Relaxed structures from a DFT study of CH2CHCH adsorbed on Co(0001)

They can include metastable forms and reference structures, such as a clean host or a free molecule. Learned potentials proposed many of the starting structures, and made any amorphous part.

A slab (C3Co64H4, net moment 103.2 μB), relaxed in rev-vdW-DF2 with the first 32 atoms held:
71
Lattice="9.913 0 0 -4.9565 8.5849 0 0 0 22.5" pbc="T T F"
Co 0 1.431 6
Co 2.478 1.431 6
Co 4.957 1.431 6
Co 7.435 1.431 6
Co -1.239 3.577 6
Co 1.239 3.577 6
Co 3.717 3.577 6
Co 6.196 3.577 6
Co -2.478 5.723 6
Co 0 5.723 6
Co 2.478 5.723 6
Co 4.957 5.723 6
Co -3.717 7.87 6
Co -1.239 7.87 6
Co 1.239 7.87 6
Co 3.717 7.87 6
Co 1.239 0.715 8.001
Co 3.717 0.715 8.001
Co 6.196 0.715 8.001
Co 8.674 0.715 8.001
Co 0 2.862 8.001
Co 2.478 2.862 8.001
Co 4.957 2.862 8.001
Co 7.435 2.862 8.001
Co -1.239 5.008 8.001
Co 1.239 5.008 8.001
Co 3.717 5.008 8.001
Co 6.196 5.008 8.001
Co -2.478 7.154 8.001
Co 0 7.154 8.001
Co 2.478 7.154 8.001
Co 4.957 7.154 8.001
Co 0.006 1.417 10.049
Co 2.479 1.425 10.048
Co 4.964 1.428 10.039
Co -1.232 3.568 10.029
Co 1.246 3.573 10.034
Co 3.722 3.573 10.038
Co 6.199 3.573 10.033
Co -2.473 5.715 10.027
Co 0.01 5.716 10.029
Co 2.487 5.72 10.019
Co 4.958 5.721 10.032
Co -3.713 7.868 10.04
Co -1.231 7.869 10.022
Co 7.445 1.42 10.052
Co 1.253 7.864 10.05
Co 3.717 7.861 10.078
Co 1.256 0.708 12.02
Co 3.716 0.71 11.966
Co 6.179 0.72 12.011
Co 0.013 2.891 11.964
Co 2.483 2.867 11.978
Co 4.955 2.869 11.975
Co 7.436 2.888 11.966
Co -1.233 5 11.968
Co 1.25 5.017 11.971
Co 3.712 5.019 11.967
Co 6.205 5.003 11.966
Co -2.44 7.135 11.951
Co -0.019 7.129 11.963
Co 5.005 7.132 12.002
Co 8.695 0.756 12.066
Co 2.437 7.14 12.059
C 2.448 8.479 13.46
C 4.925 8.419 13.69
H 4.954 7.282 13.826
H 6.466 0.293 13.945
C 8.59 0.39 14.065
H 0.834 0.272 14.219
H 8.551 1.193 14.81

A slab (C3Co64H4, net moment 103.4 μB), relaxed in rev-vdW-DF2 with the first 32 atoms held:
71
Lattice="9.913 0 0 -4.9565 8.5849 0 0 0 22.5" pbc="T T F"
Co 0 1.431 6
Co 2.478 1.431 6
Co 4.957 1.431 6
Co 7.435 1.431 6
Co -1.239 3.577 6
Co 1.239 3.577 6
Co 3.717 3.577 6
Co 6.196 3.577 6
Co -2.478 5.723 6
Co 0 5.723 6
Co 2.478 5.723 6
Co 4.957 5.723 6
Co -3.717 7.87 6
Co -1.239 7.87 6
Co 1.239 7.87 6
Co 3.717 7.87 6
Co 1.239 0.715 8.001
Co 3.717 0.715 8.001
Co 6.196 0.715 8.001
Co 8.674 0.715 8.001
Co 0 2.862 8.001
Co 2.478 2.862 8.001
Co 4.957 2.862 8.001
Co 7.435 2.862 8.001
Co -1.239 5.008 8.001
Co 1.239 5.008 8.001
Co 3.717 5.008 8.001
Co 6.196 5.008 8.001
Co -2.478 7.154 8.001
Co 0 7.154 8.001
Co 2.478 7.154 8.001
Co 4.957 7.154 8.001
Co 0.007 1.438 10.04
Co 2.488 1.43 10.039
Co 4.964 1.423 10.034
Co 7.44 1.433 10.048
Co 3.724 3.572 10.04
Co 6.206 3.567 10.042
Co -2.469 5.718 10.03
Co 2.481 5.712 10.028
Co 4.962 5.721 10.03
Co -3.709 7.864 10.032
Co -1.23 7.864 10.035
Co 1.245 7.86 10.034
Co 3.721 7.866 10.033
Co -1.232 3.57 10.054
Co 1.24 3.576 10.056
Co 0.006 5.706 10.058
Co 1.247 0.684 11.962
Co 3.732 0.704 11.972
Co 6.202 0.707 11.973
Co 8.675 0.683 11.967
Co 2.506 2.835 12.008
Co 4.971 2.851 11.966
Co 7.431 2.855 12.022
Co -1.266 5.029 11.998
Co 3.744 5.023 11.964
Co 6.174 5.015 11.955
Co 0.013 7.145 11.974
Co 2.478 7.143 11.974
Co -2.47 7.156 11.969
Co 4.96 7.155 11.974
Co -0.014 2.814 12.075
Co 1.283 5.04 12.052
C 1.298 3.681 13.438
C -1.176 3.737 13.7
H -1.216 4.871 13.832
H 2.248 3.296 13.916
C 0.12 3.184 14.062
H 7.874 3.29 14.226
H 0.174 2.383 14.808

A slab (C3Co64H4, net moment 103.1 μB), relaxed in rev-vdW-DF2 with the first 32 atoms held:
71
Lattice="9.913 0 0 -4.9565 8.5849 0 0 0 22.5" pbc="T T F"
Co 0 1.431 6
Co 2.478 1.431 6
Co 4.957 1.431 6
Co 7.435 1.431 6
Co -1.239 3.577 6
Co 1.239 3.577 6
Co 3.717 3.577 6
Co 6.196 3.577 6
Co -2.478 5.723 6
Co 0 5.723 6
Co 2.478 5.723 6
Co 4.957 5.723 6
Co -3.717 7.87 6
Co -1.239 7.87 6
Co 1.239 7.87 6
Co 3.717 7.87 6
Co 1.239 0.715 8.001
Co 3.717 0.715 8.001
Co 6.196 0.715 8.001
Co 8.674 0.715 8.001
Co 0 2.862 8.001
Co 2.478 2.862 8.001
Co 4.957 2.862 8.001
Co 7.435 2.862 8.001
Co -1.239 5.008 8.001
Co 1.239 5.008 8.001
Co 3.717 5.008 8.001
Co 6.196 5.008 8.001
Co -2.478 7.154 8.001
Co 0 7.154 8.001
Co 2.478 7.154 8.001
Co 4.957 7.154 8.001
Co 0.008 1.423 10.048
Co 2.482 1.423 10.039
Co 4.962 1.421 10.03
Co 7.441 1.428 10.037
Co -1.234 3.574 10.039
Co 1.242 3.572 10.021
Co 3.728 3.574 10.027
Co 6.202 3.573 10.032
Co 0.006 5.726 10.05
Co 2.488 5.724 10.029
Co 4.966 5.723 10.03
Co -3.705 7.87 10.047
Co 1.245 7.867 10.019
Co 3.723 7.868 10.036
Co -2.468 5.727 10.051
Co -1.225 7.862 10.076
Co 1.238 0.723 12.018
Co 6.191 0.695 11.964
Co 8.669 0.711 11.978
Co 3.716 0.761 12.001
Co 7.432 2.85 11.973
Co 0.011 2.855 11.965
Co 2.48 2.895 11.95
Co 4.962 2.862 11.965
Co -1.228 4.985 12.011
Co 1.276 4.995 11.961
Co 3.727 5.006 11.969
Co 6.176 4.99 11.965
Co 4.928 7.143 11.966
Co 2.471 7.15 11.974
Co -2.517 7.145 12.062
Co 0.038 7.118 12.059
C -1.122 6.452 13.459
C 2.641 0.039 13.687
H 3.609 0.634 13.824
H -0.998 5.44 13.944
C -2.15 7.228 14.059
H 1.825 0.568 14.212
H -2.829 6.786 14.798

A slab (C3Co64H4, net moment 103.4 μB), relaxed in rev-vdW-DF2 with the first 32 atoms held:
71
Lattice="9.913 0 0 -4.9565 8.5849 0 0 0 22.5" pbc="T T F"
Co 0 1.431 6
Co 2.478 1.431 6
Co 4.957 1.431 6
Co 7.435 1.431 6
Co -1.239 3.577 6
Co 1.239 3.577 6
Co 3.717 3.577 6
Co 6.196 3.577 6
Co -2.478 5.723 6
Co 0 5.723 6
Co 2.478 5.723 6
Co 4.957 5.723 6
Co -3.717 7.87 6
Co -1.239 7.87 6
Co 1.239 7.87 6
Co 3.717 7.87 6
Co 1.239 0.715 8.001
Co 3.717 0.715 8.001
Co 6.196 0.715 8.001
Co 8.674 0.715 8.001
Co 0 2.862 8.001
Co 2.478 2.862 8.001
Co 4.957 2.862 8.001
Co 7.435 2.862 8.001
Co -1.239 5.008 8.001
Co 1.239 5.008 8.001
Co 3.717 5.008 8.001
Co 6.196 5.008 8.001
Co -2.478 7.154 8.001
Co 0 7.154 8.001
Co 2.478 7.154 8.001
Co 4.957 7.154 8.001
Co 0.013 1.426 10.042
Co 2.479 1.425 10.049
Co 4.962 1.429 10.033
Co 7.439 1.427 10.03
Co -1.232 3.574 10.04
Co 1.249 3.574 10.034
Co 3.728 3.576 10.034
Co 6.207 3.581 10.028
Co 0.006 5.715 10.04
Co 2.488 5.718 10.035
Co -1.242 7.86 10.04
Co 1.248 7.865 10.032
Co 3.726 7.864 10.03
Co -2.477 5.723 10.056
Co 4.974 5.726 10.057
Co -3.708 7.866 10.054
Co 1.243 0.721 12.022
Co 3.746 0.731 11.967
Co 6.196 0.712 11.974
Co 8.657 0.73 11.955
Co 7.435 2.83 11.964
Co 0.016 2.854 11.966
Co 2.488 2.86 11.973
Co 4.965 2.867 11.974
Co -1.202 4.997 12.008
Co 1.256 5 11.972
Co 3.731 5 11.974
Co 2.48 7.146 11.969
Co 0.031 7.163 11.962
Co 4.924 7.166 11.998
Co 6.19 4.954 12.052
Co -2.445 7.191 12.074
C -2.539 5.62 13.437
C -3.827 7.733 13.697
H 5.086 7.196 13.83
H -1.73 4.992 13.916
C -2.699 6.889 14.061
H 1.082 0.117 14.224
H -1.98 7.244 14.807

A slab (C3Co64H4, net moment 103 μB), relaxed in rev-vdW-DF2 with the first 32 atoms held:
71
Lattice="9.913 0 0 -4.9565 8.5849 0 0 0 22.5" pbc="T T F"
Co 0 1.431 6
Co 2.478 1.431 6
Co 4.957 1.431 6
Co 7.435 1.431 6
Co -1.239 3.577 6
Co 1.239 3.577 6
Co 3.717 3.577 6
Co 6.196 3.577 6
Co -2.478 5.723 6
Co 0 5.723 6
Co 2.478 5.723 6
Co 4.957 5.723 6
Co -3.717 7.87 6
Co -1.239 7.87 6
Co 1.239 7.87 6
Co 3.717 7.87 6
Co 1.239 0.715 8.001
Co 3.717 0.715 8.001
Co 6.196 0.715 8.001
Co 8.674 0.715 8.001
Co 0 2.862 8.001
Co 2.478 2.862 8.001
Co 4.957 2.862 8.001
Co 7.435 2.862 8.001
Co -1.239 5.008 8.001
Co 1.239 5.008 8.001
Co 3.717 5.008 8.001
Co 6.196 5.008 8.001
Co -2.478 7.154 8.001
Co 0 7.154 8.001
Co 2.478 7.154 8.001
Co 4.957 7.154 8.001
Co 0.016 1.425 10.045
Co 4.958 1.424 10.036
Co 7.444 1.428 10.031
Co -1.245 3.575 10.037
Co 1.227 3.587 9.999
Co 3.729 3.574 10.032
Co 6.19 3.57 10.045
Co -2.478 5.724 10.039
Co -0.006 5.729 10.036
Co -3.716 7.873 10.05
Co -1.237 7.88 10.047
Co 1.247 7.862 10.032
Co 3.724 7.866 10.038
Co 2.496 1.426 10.055
Co 2.486 5.715 10.05
Co 4.955 5.718 10.052
Co 1.266 0.725 12.02
Co 6.222 0.699 11.956
Co 8.689 0.713 11.975
Co 4.966 2.83 12.036
Co -0.005 2.871 11.964
Co 2.4 2.932 11.951
Co 7.43 2.853 11.975
Co -1.243 5.004 11.98
Co 1.209 5.028 11.97
Co 3.729 4.992 12.033
Co 6.21 5.003 11.976
Co -2.476 7.141 11.974
Co 2.49 7.147 11.974
Co 4.957 7.147 11.976
Co 0.01 7.156 11.971
Co 3.731 0.694 12.067
C 3.608 3.332 13.402
C 2.967 0.902 13.908
C 3.935 1.998 13.891
H 1.911 1.213 14.053
H 3.776 4.178 14.104
H 3.226 0.036 14.529
H 4.798 1.879 14.563
